Relaxed surfaces of CoGe (Pnma)

Miller indices refer to the conventional cell with roughly a = 5.3 Å, b = 3.3 Å, c = 5.9 Å. A slab's termination, or an adsorbate's site, needn't be the most stable one. Unless it was free, the lattice is the bulk crystal's, which may come from another functional.

A (011) slab (12 Co and 12 Ge atoms), relaxed in r2SCAN:
24
Lattice="5.4712 0 0 0 6.866 0 0 0 21.3364" pbc="T T F"
Ge 3.781 0.724 7.202
Ge 4.426 4.157 7.202
Co 5.466 2.142 7.859
Co 2.741 5.575 7.859
Co 2.813 2.7 8.085
Co 5.394 6.133 8.085
Ge 1.63 0.72 8.671
Ge 1.106 4.153 8.671
Ge 4.397 2.731 9.853
Ge 3.81 6.164 9.853
Co 0.013 0.741 10.574
Co 2.722 4.174 10.574
Co 2.749 1.273 10.762
Co 5.458 4.706 10.762
Ge 1.074 2.717 11.483
Ge 1.661 6.15 11.483
Ge 4.365 1.294 12.666
Ge 3.842 4.727 12.666
Co 2.658 2.747 13.251
Co 0.078 6.18 13.251
Co 0.005 3.304 13.478
Co 2.73 6.737 13.478
Ge 1.045 1.289 14.134
Ge 1.69 4.722 14.134

A (011) slab with H added as an adsorbate (24 Co, 24 Ge and 1 H atoms), relaxed in r2SCAN with the first 24 atoms held:
49
Lattice="5.4712 6.866 0 -5.4712 6.866 0 0 0 21.3364" pbc="T T F"
Ge -1.045 4.157 5.952
Ge -1.691 7.59 5.952
Ge 3.781 7.59 5.952
Ge -1.045 11.023 5.952
Co -0.006 2.142 6.609
Co -2.73 5.575 6.609
Co 2.741 5.575 6.609
Co -0.006 9.008 6.609
Co -0.078 6.133 6.835
Co -2.658 9.566 6.835
Co 2.813 9.566 6.835
Co -0.078 12.999 6.835
Ge 1.106 4.153 7.421
Ge -3.842 7.586 7.421
Ge 1.63 7.586 7.421
Ge 1.106 11.019 7.421
Ge -1.074 2.731 8.603
Ge -1.662 6.164 8.603
Ge 3.81 6.164 8.603
Ge -1.074 9.596 8.603
Co 0.013 0.741 9.324
Co -2.749 4.174 9.324
Co 2.722 4.174 9.324
Co 0.013 7.607 9.324
Co -0.016 4.703 9.52
Co -2.731 8.142 9.524
Co 2.745 8.14 9.531
Co -0.011 11.567 9.524
Ge 1.652 6.144 10.242
Ge -3.823 6.158 10.247
Ge 1.057 2.722 10.255
Ge 1.086 9.585 10.257
Ge -1.627 4.766 11.382
Ge 4.356 8.098 11.369
Ge -1.105 8.169 11.428
Ge -1.645 11.559 11.436
Co 0.077 6.194 12.03
Co -2.852 9.588 12.021
Co 0.063 13.022 12.018
Co 2.748 9.629 12.103
Co 2.721 6.703 12.244
Co 0.034 10.172 12.24
Co -0.064 3.254 12.306
Co -2.747 6.748 12.25
Ge 0.997 1.269 12.927
Ge 1.635 4.689 12.91
Ge 1.073 8.172 12.899
Ge 1.693 11.602 12.896
H -1.49 2.999 13.154

A (011) slab with S added as an adsorbate (24 Co, 24 Ge and 1 S atoms, net moment 0.2 μB), relaxed in r2SCAN with the first 24 atoms held:
49
Lattice="5.4712 6.866 0 -5.4712 6.866 0 0 0 21.3364" pbc="T T F"
Ge -1.045 4.157 5.952
Ge -1.691 7.59 5.952
Ge 3.781 7.59 5.952
Ge -1.045 11.023 5.952
Co -0.006 2.142 6.609
Co -2.73 5.575 6.609
Co 2.741 5.575 6.609
Co -0.006 9.008 6.609
Co -0.078 6.133 6.835
Co -2.658 9.566 6.835
Co 2.813 9.566 6.835
Co -0.078 12.999 6.835
Ge 1.106 4.153 7.421
Ge -3.842 7.586 7.421
Ge 1.63 7.586 7.421
Ge 1.106 11.019 7.421
Ge -1.074 2.731 8.603
Ge -1.662 6.164 8.603
Ge 3.81 6.164 8.603
Ge -1.074 9.596 8.603
Co 0.013 0.741 9.324
Co -2.749 4.174 9.324
Co 2.722 4.174 9.324
Co 0.013 7.607 9.324
Co -0.004 4.711 9.518
Co -2.737 8.141 9.544
Co 2.749 8.146 9.548
Co -0.011 11.567 9.528
Ge 1.042 2.73 10.288
Ge -3.835 6.157 10.252
Ge 1.657 6.151 10.253
Ge 1.072 9.591 10.252
Ge -1.656 4.761 11.309
Ge 4.383 8.053 11.375
Ge -1.105 8.199 11.429
Ge -1.617 11.556 11.435
Co 2.759 9.55 11.968
Co -2.852 9.597 12.031
Co 0.047 6.187 12.074
Co 0.102 13.007 12.093
Co -2.725 6.741 12.237
Co 2.701 6.705 12.29
Co 0.093 10.208 12.258
Co -0.109 3.315 12.436
Ge -4.437 8.155 12.94
Ge 1.044 8.21 12.941
Ge 1.7 4.686 12.958
Ge -3.642 4.683 13.077
S -1.781 3.344 13.879

A (011) slab with S added as an adsorbate (24 Co, 24 Ge and 1 S atoms, net moment 0.2 μB), relaxed in r2SCAN with the first 24 atoms held:
49
Lattice="5.4712 6.866 0 -5.4712 6.866 0 0 0 21.3364" pbc="T T F"
Ge -1.045 4.157 5.952
Ge -1.691 7.59 5.952
Ge 3.781 7.59 5.952
Ge -1.045 11.023 5.952
Co -0.006 2.142 6.609
Co -2.73 5.575 6.609
Co 2.741 5.575 6.609
Co -0.006 9.008 6.609
Co -0.078 6.133 6.835
Co -2.658 9.566 6.835
Co 2.813 9.566 6.835
Co -0.078 12.999 6.835
Ge 1.106 4.153 7.421
Ge -3.842 7.586 7.421
Ge 1.63 7.586 7.421
Ge 1.106 11.019 7.421
Ge -1.074 2.731 8.603
Ge -1.662 6.164 8.603
Ge 3.81 6.164 8.603
Ge -1.074 9.596 8.603
Co 0.013 0.741 9.324
Co -2.749 4.174 9.324
Co 2.722 4.174 9.324
Co 0.013 7.607 9.324
Co 0.006 4.708 9.506
Co -2.722 8.134 9.52
Co 2.752 8.146 9.527
Co -0.012 11.573 9.56
Ge 1.081 2.713 10.246
Ge 1.662 6.166 10.242
Ge -3.803 6.145 10.294
Ge 1.082 9.589 10.279
Ge -1.6 4.751 11.363
Ge 4.38 8.136 11.428
Ge -1.082 8.202 11.434
Ge -1.655 11.576 11.351
Co 0.089 6.217 12.017
Co -2.824 9.619 12.033
Co 2.711 9.642 12.017
Co 0.046 13 12.082
Co -2.702 6.722 12.234
Co -0.011 3.29 12.258
Co 2.734 6.746 12.291
Co 0.039 10.249 12.306
Ge 1.683 4.731 12.878
Ge -4.385 8.109 12.896
Ge 1.074 8.239 12.942
Ge -3.51 4.734 13.226
S -0.176 11.742 13.951
